Relaxed surfaces of Sc2GaAl (Fm-3m)

Miller indices refer to the conventional cell with roughly a = 6.6 Å. A slab's termination, or an adsorbate's site, needn't be the most stable one. Unless it was free, the lattice is the bulk crystal's, which may come from another functional.

A (110) slab (14 Al, 14 Ga and 28 Sc atoms), relaxed in PBEsol:
56
Lattice="6.656 0 0 0 9.413 0 0 0 29.0194" pbc="T T F"
Sc 1.666 2.999 7.19
Sc 5.008 7.705 7.19
Al 2.994 0.419 7.395
Sc 4.99 2.429 7.423
Al 3.681 5.125 7.395
Sc 1.684 7.135 7.423
Ga 0.285 0.422 7.487
Ga 6.389 5.128 7.487
Al 0.243 2.188 9.603
Ga 3.098 2.191 9.613
Ga 3.577 6.898 9.613
Al 6.432 6.894 9.603
Sc 4.983 0.011 9.773
Sc 1.691 4.718 9.773
Sc 4.997 4.389 9.882
Sc 1.677 9.096 9.882
Sc 1.673 2.135 12.121
Sc 5.013 2.197 12.063
Sc 5.001 6.841 12.121
Sc 1.661 6.904 12.063
Ga 0.062 4.508 12.158
Al 3.289 4.513 12.164
Al 3.385 9.22 12.164
Ga 6.613 9.214 12.158
Al 6.652 2.246 14.482
Ga 3.354 2.251 14.482
Sc 1.672 4.599 14.484
Sc 5.001 4.59 14.484
Al 0.023 6.953 14.482
Ga 3.32 6.957 14.482
Sc 1.674 9.297 14.484
Sc 5.002 9.305 14.484
Sc 1.673 2.137 16.844
Ga 0.061 4.509 16.811
Al 3.289 4.515 16.804
Sc 5.001 6.843 16.844
Al 3.385 9.221 16.804
Ga 6.613 9.216 16.811
Sc 5.014 2.198 16.902
Sc 1.661 6.905 16.902
Sc 4.998 4.39 19.085
Sc 1.677 9.096 19.085
Sc 4.984 0.011 19.194
Sc 1.691 4.717 19.194
Al 0.242 2.188 19.361
Ga 3.099 2.192 19.351
Ga 3.575 6.898 19.351
Al 6.433 6.894 19.361
Ga 0.284 0.423 21.479
Sc 4.99 2.431 21.542
Ga 6.39 5.13 21.479
Sc 1.685 7.137 21.542
Al 2.993 0.421 21.572
Al 3.681 5.127 21.572
Sc 1.666 3 21.773
Sc 5.009 7.707 21.773

A (111) slab (8 Al, 8 Ga and 16 Sc atoms), relaxed in PBEsol:
32
Lattice="4.7065 0 0 0 8.1519 0 0 0 30.2713" pbc="T T F"
Ga 0 8.025 7.792
Sc 2.353 6.546 8.204
Sc 0 2.663 8.498
Al 2.353 1.14 9.084
Al 0 5.437 9.316
Sc 2.353 3.899 10.192
Sc 0 8.129 10.509
Ga 2.353 6.631 11.133
Ga 0 2.741 11.374
Sc 2.353 1.258 12.191
Sc 0 5.436 12.309
Al 2.353 3.983 13.092
Al 0 0.031 13.341
Sc 2.353 6.726 14.062
Sc 0 2.747 14.263
Ga 2.353 1.27 15.063
Ga 0 5.523 15.208
Sc 2.353 4.046 16.008
Sc 0 0.068 16.209
Al 2.353 6.763 16.931
Al 0 2.81 17.179
Sc 2.353 1.357 17.963
Sc 0 5.535 18.08
Ga 2.353 4.052 18.898
Ga 0 0.162 19.139
Sc 2.353 6.816 19.762
Sc 0 2.895 20.079
Al 2.353 1.356 20.955
Al 0 5.654 21.187
Sc 2.353 4.13 21.774
Sc 0 0.247 22.068
Ga 2.353 6.92 22.479

A (100) slab (5 Al, 5 Ga and 10 Sc atoms), relaxed in PBEsol with the first 8 atoms held:
20
Lattice="4.7065 0 0 0 4.7065 0 0 0 29.8759" pbc="T T F"
Sc 2.353 0 12.442
Sc 0 2.353 12.442
Ga 0 0 14.106
Al 2.353 2.353 14.106
Sc 2.353 0 15.77
Sc 0 2.353 15.77
Al 0 0 17.434
Ga 2.353 2.353 17.434
Al 2.353 2.353 7.493
Ga 0 0 7.599
Sc 2.353 0 9.064
Sc 0 2.353 9.064
Al 0 0 10.752
Ga 2.353 2.353 10.751
Sc 2.353 0 19.083
Sc 0 2.353 19.083
Ga 0 0 20.805
Al 2.353 2.353 20.802
Sc 2.353 0 22.391
Sc 0 2.353 22.391

A (211) slab (8 Al, 8 Ga and 16 Sc atoms), relaxed in PBEsol:
32
Lattice="4.7065 0 0 0 11.5285 0 0 0 24.4105" pbc="T T F"
Sc 2.353 0.856 7.595
Sc 2.353 6.559 7.579
Al 2.353 9.478 7.634
Ga 2.353 3.718 7.83
Al 0 5.415 8.642
Ga 0 11.186 8.56
Sc 0 2.545 8.731
Sc 0 8.3 8.712
Al 2.353 2.036 10.227
Ga 2.353 7.792 10.209
Sc 2.353 10.675 10.261
Sc 2.353 4.915 10.362
Ga 0 3.693 11.422
Al 0 9.465 11.358
Sc 0 0.863 11.459
Sc 0 6.625 11.494
Sc 2.353 8.746 12.917
Ga 2.353 0.15 12.989
Sc 2.353 2.98 12.952
Al 2.353 5.906 13.053
Sc 0 10.456 14.049
Sc 0 4.696 14.149
Al 0 1.807 14.183
Ga 0 7.58 14.202
Sc 2.353 1.297 15.679
Sc 2.353 7.071 15.699
Al 2.353 9.956 15.769
Ga 2.353 4.186 15.851
Ga 0 0.125 16.58
Sc 0 2.986 16.815
Al 0 5.893 16.776
Sc 0 8.813 16.832
